Relaxed surfaces of ZrNbGaGe3 (C2)

Miller indices refer to the conventional cell with roughly a = 5.2 Å, b = 8.8 Å, c = 5.2 Å, beta = 119.3°. A slab's termination, or an adsorbate's site, needn't be the most stable one. Unless it was free, the lattice is the bulk crystal's, which may come from another functional.

A (110) slab (8 Ga, 24 Ge, 8 Nb and 8 Zr atoms), relaxed in r2SCAN with the first 22 atoms held:
48
Lattice="6.3103 0 0 0.1275 8.1337 0 0 0 31.0388" pbc="T T F"
Ga 2.238 3.223 11.807
Ga 5.457 7.29 11.807
Ge 5.38 2.424 12.823
Ge 2.289 6.49 12.823
Zr 3.248 0.804 13.163
Zr 0.157 4.871 13.163
Nb 3.318 4.056 14.167
Nb 0.226 8.123 14.167
Ge 1.201 2.424 14.497
Ge 4.42 6.491 14.497
Ge 4.333 1.632 15.519
Ge 1.242 5.699 15.519
Ga 5.487 4.026 15.817
Ga 2.395 8.093 15.817
Ge 2.319 3.227 16.832
Ge 5.538 7.294 16.832
Zr 0.187 1.607 17.173
Zr 3.405 5.674 17.173
Nb 3.348 0.792 18.176
Nb 0.256 4.859 18.176
Ge 4.45 3.227 18.507
Ge 1.359 7.294 18.507
Ga 5.062 2.774 7.519
Ga 1.381 5.726 7.944
Ge 1.138 2.501 8.037
Ge 3.101 0.967 8.239
Ge 5.266 5.762 8.952
Zr 0.069 0.134 9.07
Zr 3.223 3.987 9.143
Nb 3.284 7.272 10.199
Nb 6.313 3.342 10.308
Ge 4.253 1.61 10.446
Ge 1.206 5.669 10.549
Ge 1.109 0.848 11.421
Ge 4.259 4.892 11.519
Ge 4.468 6.545 19.55
Ge 1.353 2.405 19.558
Ga 5.472 0.739 19.847
Ga 2.42 4.831 19.84
Ge 5.623 4.011 20.611
Zr 3.501 2.46 21.345
Zr 0.335 6.455 21.305
Ge 2.455 8.132 21.308
Nb 0.272 1.781 22.017
Nb 3.671 5.731 22.071
Ge 4.686 0.032 22.499
Ge 1.647 4.147 22.554
Ge 5.423 4.064 23.113

A (110) slab (4 Ga, 12 Ge, 4 Nb and 4 Zr atoms), relaxed in r2SCAN with the first 10 atoms held:
24
Lattice="5.1084 0 0 -1.2897 5.0237 0 0 0 30.023" pbc="T T F"
Zr 1.326 3.072 11.85
Nb 0.069 0.072 12.854
Ge 3.906 2.423 13.184
Ge 1.323 4.438 14.206
Ga 1.405 1.781 14.504
Ge 3.943 3.799 15.519
Zr 3.942 1.121 15.86
Nb 1.395 3.145 16.863
Ge 1.413 0.472 17.194
Ge 3.939 2.486 18.216
Ge -0.075 2.623 7.616
Zr 0.007 0.006 7.898
Nb 2.537 2.006 8.949
Ge 1.318 4.377 8.878
Ge -0.025 1.378 10.193
Ga 3.864 3.746 10.507
Ge 2.622 0.724 11.478
Ga 2.718 4.811 18.523
Ge 1.471 1.85 19.414
Zr 0.148 4.197 20.031
Nb 3.966 1.259 20.762
Ge 2.861 3.689 21.251
Ga 1.198 1.778 21.998
Ge 2.802 0.007 22.908

A (11-1) slab (8 Ga, 24 Ge, 8 Nb and 8 Zr atoms), relaxed in r2SCAN with the first 22 atoms held:
48
Lattice="6.3103 0 0 -0.1873 8.1787 0 0 0 30.9504" pbc="T T F"
Ga 0.853 4.034 12.471
Ga 3.915 8.123 12.471
Nb 3.022 2.422 12.824
Nb 6.084 6.511 12.824
Zr 6.183 1.598 13.82
Zr 2.935 5.688 13.82
Ge 5.098 4.071 14.17
Ge 1.849 8.16 14.17
Ge 1.92 3.224 15.147
Ge 4.982 7.314 15.147
Ge 4.051 1.582 15.475
Ge 0.803 5.672 15.475
Ga 0.883 0.743 16.459
Ga 3.945 4.833 16.459
Nb 6.114 3.221 16.812
Nb 2.865 7.31 16.812
Zr 2.965 2.397 17.808
Zr 6.026 6.486 17.808
Ge 5.128 0.781 18.157
Ge 1.879 4.87 18.157
Ge 5.011 4.023 19.134
Ge 1.763 8.112 19.134
Ge 4.776 7.454 7.896
Ga 4.251 3.273 8.455
Ga 0.979 7.368 8.48
Nb 6.193 1.545 9.015
Ge 1.856 3.308 8.977
Nb 3.055 5.751 8.95
Zr 6.117 4.944 9.629
Zr 3.142 0.825 9.655
Ge 5.1 7.401 10.368
Ge 5.045 2.466 11.134
Ge 1.869 6.52 11.15
Ge 1.064 0.904 11.43
Ge 3.987 4.851 11.441
Ge 0.833 2.364 19.52
Ge 3.87 6.485 19.489
Ga 0.725 5.611 20.29
Ga 4.02 1.557 20.45
Nb 5.944 8.031 20.743
Nb 2.914 4.051 20.762
Zr 6.011 3.164 21.865
Zr 2.769 7.352 21.868
Ge 4.823 5.644 22.039
Ge 2.056 1.831 22.123
Ge 1.009 5.484 22.772
Ge 4.743 1.009 22.975
Ge 0.745 0.227 23.459

A (130) slab (5 Ga, 15 Ge, 5 Nb and 5 Zr atoms), relaxed in r2SCAN with the first 10 atoms held:
30
Lattice="5.1866 0 0 -1.3759 8.0643 0 0 0 25.4677" pbc="T T F"
Ge 0 1.602 10.582
Zr 1.27 4.294 10.587
Ge 1.323 0.113 12.42
Nb 3.864 5.498 12.434
Ge 2.593 2.83 12.464
Zr 3.916 0.522 13.047
Ga 0 3.187 13.011
Ge 1.27 5.895 13.042
Nb 1.323 1.727 14.894
Ge 2.593 4.406 14.881
Ge 1.183 7.562 7.513
Ge 4.006 2.436 7.572
Ge 2.496 5.372 7.818
Nb -0.079 4.995 7.862
Ga 1.353 2.705 8.098
Zr 3.8 8.036 8.114
Nb 2.593 1.168 9.924
Ge 3.858 3.831 9.971
Ge -0.041 6.642 10.041
Ga 2.562 6.947 10.543
Ge 3.827 7.125 14.945
Ga 1.203 7.469 15.427
Ge 3.917 2.113 15.538
Zr 0.02 4.81 15.529
Nb 2.565 6.003 17.172
Ge -0.003 0.438 17.374
Ge 1.327 3.324 17.427
Ga 3.905 3.681 17.846
Zr 2.567 0.945 17.895
Ge 0.021 6.341 17.962

A (13-1) slab (5 Ga, 15 Ge, 5 Nb and 5 Zr atoms), relaxed in r2SCAN with the first 8 atoms held:
30
Lattice="5.2228 0 0 1.3302 8.0252 0 0 0 25.5019" pbc="T T F"
Ge 2.611 0.424 10.637
Ge 5.223 1.61 12.442
Zr 3.925 4.288 12.447
Ga 2.628 6.939 12.41
Ge 2.611 2.009 13.048
Ge 1.314 4.712 13.092
Nb 5.239 7.368 13.062
Ga 5.223 3.202 14.865
Ge 3.895 0.989 7.5
Ga 1.369 6.509 7.506
Zr 2.574 3.792 7.567
Ge 1.339 1.449 8.133
Ge 5.188 4.339 8.096
Nb 3.929 6.833 8.343
Ga 3.94 2.63 9.838
Zr 0.011 0 9.99
Ge 2.572 5.334 10.025
Nb 1.321 3.052 10.567
Ge 5.219 5.711 10.553
Zr 1.303 0.54 14.93
Ge 3.952 5.891 14.891
Ge 3.908 1.051 15.549
Ge 1.327 6.243 15.468
Nb 2.608 3.664 15.554
Ge 1.31 2.188 17.302
Zr 5.204 4.872 17.403
Ga 3.986 7.549 17.534
Nb 1.354 7.957 17.616
Ge 3.953 2.439 17.928
Ge 2.567 5.446 17.971

A (001) slab (3 Ga, 9 Ge, 3 Nb and 3 Zr atoms), relaxed in r2SCAN with the first 6 atoms held:
18
Lattice="5.1084 0 0 -2.4922 4.4593 0 0 0 26.2931" pbc="T T F"
Ge 3.856 0.777 12.017
Zr 1.327 2.261 12.017
Ga -1.244 3.769 12.017
Nb 2.585 0.046 14.276
Ge 0.037 1.54 14.276
Ge 2.657 3 14.276
Zr 0.018 0.01 7.515
Ge 0.16 3.001 7.479
Ga 2.451 1.438 7.577
Nb -1.229 2.241 9.71
Ge 1.332 3.723 9.738
Ge 1.293 0.715 9.778
Ga 2.608 1.569 16.459
Ge 0.128 3.05 16.463
Zr 0.09 0.047 16.659
Nb -1.202 2.445 18.615
Ge 1.344 3.157 18.848
Ge 2.032 0.583 18.859

A (100) slab (5 Ga, 15 Ge, 5 Nb and 5 Zr atoms), relaxed in r2SCAN:
30
Lattice="5.1866 0 0 0 8.8121 0 0 0 24.0057" pbc="T T F"
Ge 5.064 2.795 7.447
Zr 0.02 0.079 7.499
Ga 4.656 6.11 7.498
Ge 2.096 4.921 7.58
Ge 2.614 8.242 7.565
Nb 2.514 2.227 7.716
Zr 3.934 4.383 9.681
Nb 1.322 6.606 9.668
Ge 1.323 0.774 9.764
Ga 3.96 1.403 9.784
Ge 1.312 3.609 9.81
Ge 3.9 7.352 9.778
Nb 0.053 2.199 12.003
Ge 2.646 2.969 12.003
Ge 0.053 5.164 12.003
Ga 2.646 5.819 12.003
Ge 0.053 8.027 12.003
Zr 2.646 8.801 12.003
Ge 3.969 0.774 14.242
Ga 1.332 1.403 14.222
Ge 3.981 3.609 14.196
Ge 1.393 7.352 14.228
Zr 1.359 4.383 14.325
Nb 3.97 6.606 14.337
Nb 2.778 2.227 16.29
Ge 3.196 4.921 16.426
Ge 2.678 8.242 16.44
Zr 0.085 0.079 16.506
Ga 0.636 6.11 16.508
Ge 0.228 2.795 16.559

A (010) slab (8 Ga, 24 Ge, 8 Nb and 8 Zr atoms), relaxed in r2SCAN with the first 26 atoms held:
48
Lattice="5.1866 0 0 -0.1056 9.0057 0 0 0 32.6243" pbc="T T F"
Ge 3.864 2.251 11.906
Ge 1.217 6.754 11.906
Zr 1.27 2.251 12.655
Zr 3.811 6.754 12.655
Ge 2.593 0 13.427
Ge -0.053 4.503 13.427
Ga 0 0 14.08
Ga 2.54 4.503 14.08
Nb 3.864 2.251 14.86
Nb 1.217 6.754 14.86
Ge 1.27 2.251 15.586
Ge 3.811 6.754 15.586
Ge 2.593 0 16.312
Ge -0.053 4.503 16.312
Zr 0 0 17.061
Zr 2.54 4.503 17.061
Ge 3.864 2.251 17.833
Ge 1.217 6.754 17.833
Ga 1.27 2.251 18.486
Ga 3.811 6.754 18.486
Nb 2.593 0 19.266
Nb -0.053 4.503 19.266
Ge 0 0 19.992
Ge 2.54 4.503 19.992
Ge 3.864 2.251 20.718
Ge 1.217 6.754 20.718
Ge 2.593 0 7.704
Zr 0 0 8.344
Zr 2.54 4.503 8.498
Ge 3.941 2.294 8.885
Ge 1.14 6.712 8.885
Ga 1.296 2.24 9.634
Ga 3.785 6.766 9.634
Nb -0.053 4.503 10.412
Nb 2.593 0 10.514
Ge 0 0 11.209
Ge 2.54 4.503 11.283
Zr 1.286 2.244 21.451
Zr 3.795 6.761 21.451
Ge -0.053 4.503 22.104
Ge 2.593 0 22.485
Ga 0 0 23.088
Ga 2.54 4.503 23.068
Nb 4.002 2.338 23.552
Nb 1.079 6.668 23.552
Ge 1.457 2.006 24.326
Ge 3.623 7 24.326
Ge -0.053 4.503 24.614

A (10-1) slab (5 Ga, 15 Ge, 5 Nb and 5 Zr atoms), relaxed in r2SCAN:
30
Lattice="5.2228 0 0 0 8.8121 0 0 0 23.9433" pbc="T T F"
Ga 4.003 1.549 7.379
Zr 3.922 4.332 7.485
Ge 1.328 4.97 7.6
Ge 4.326 7.08 7.572
Ge 2.015 8.417 7.624
Nb 1.369 2.209 7.731
Zr 0.011 8.807 9.622
Ga 5.221 5.819 9.74
Nb 2.587 6.599 9.719
Ge 2.642 0.839 9.834
Ge 5.203 2.947 9.787
Ge 2.629 3.656 9.752
Ga 1.298 1.377 11.972
Nb 3.909 2.203 11.972
Zr 1.298 4.425 11.972
Ge 3.909 5.248 11.972
Ge 1.298 7.356 11.972
Ge 3.909 8.07 11.972
Ge 5.176 0.839 14.109
Ge 2.615 2.947 14.157
Ge 5.189 3.656 14.191
Ga 2.597 5.819 14.203
Nb 0.008 6.599 14.224
Zr 2.584 8.807 14.321
Nb 1.226 2.209 16.212
Ge 1.268 4.97 16.343
Ge 0.58 8.417 16.319
Ge 3.492 7.08 16.372
Zr 3.896 4.332 16.458
Ga 3.815 1.549 16.564

A (111) slab (10 Ga, 30 Ge, 10 Nb and 10 Zr atoms), relaxed in r2SCAN with the first 24 atoms held:
60
Lattice="8.1347 0 0 -1.5103 10.1046 0 0 0 27.5188" pbc="T T F"
Zr 4.116 1.92 11.468
Zr 3.361 6.972 11.468
Ge 0.008 0.005 11.688
Ge -0.747 5.057 11.688
Ge 2.528 4.239 12.301
Ge 1.773 9.292 12.301
Ge 6.58 2.288 12.508
Ge 5.825 7.34 12.508
Ga 1.713 1.481 13.125
Ga 0.958 6.533 13.125
Nb 4.98 4.624 13.347
Nb 4.225 9.677 13.347
Zr 0.098 3.839 13.972
Zr -0.657 8.892 13.972
Ge 4.125 1.924 14.191
Ge 3.37 6.976 14.191
Ge 7.4 1.106 14.805
Ge 6.645 6.159 14.805
Ge 2.562 4.207 15.011
Ge 1.807 9.259 15.011
Ga 5.83 3.4 15.629
Ga 5.075 8.453 15.629
Nb 1.717 1.491 15.851
Nb 0.962 6.544 15.851
Ga 6.644 7.546 7.513
Ge 4.37 8.722 7.952
Ge 4.806 3.559 8.274
Nb 4.811 0.922 8.588
Nb 4.17 6.052 8.57
Zr 0.113 0.035 9.029
Zr -0.745 5.197 9.022
Ge 2.362 1.764 9.103
Ge 1.697 6.749 9.078
Ge 6.691 2.37 9.63
Ga 2.292 4.392 9.624
Ge 1.489 9.493 9.637
Ge 5.799 7.464 9.946
Ga 5.023 4.73 10.709
Ga 4.284 9.805 10.678
Nb 0.776 2.716 10.95
Nb 0.056 7.768 10.912
Zr 4.975 0.678 16.543
Zr 4.137 5.759 16.604
Ge -0.662 8.847 16.649
Ge 0.159 3.853 16.695
Ge 3.427 2.894 17.325
Ge 7.566 1.081 17.383
Ge 6.687 6.115 17.449
Ge 2.592 8.094 17.524
Ga 2.361 0.179 18.128
Ga 1.672 5.42 18.162
Nb 5.878 3.436 18.288
Nb 5.169 8.514 18.283
Zr -0.021 7.736 19.011
Zr 0.825 2.706 19.059
Ge 6.021 0.961 19.354
Ge 3.336 4.087 19.539
Ge 5.003 6.042 19.463
Ge -0.641 5.095 19.754
Ge 0.289 0.038 19.898
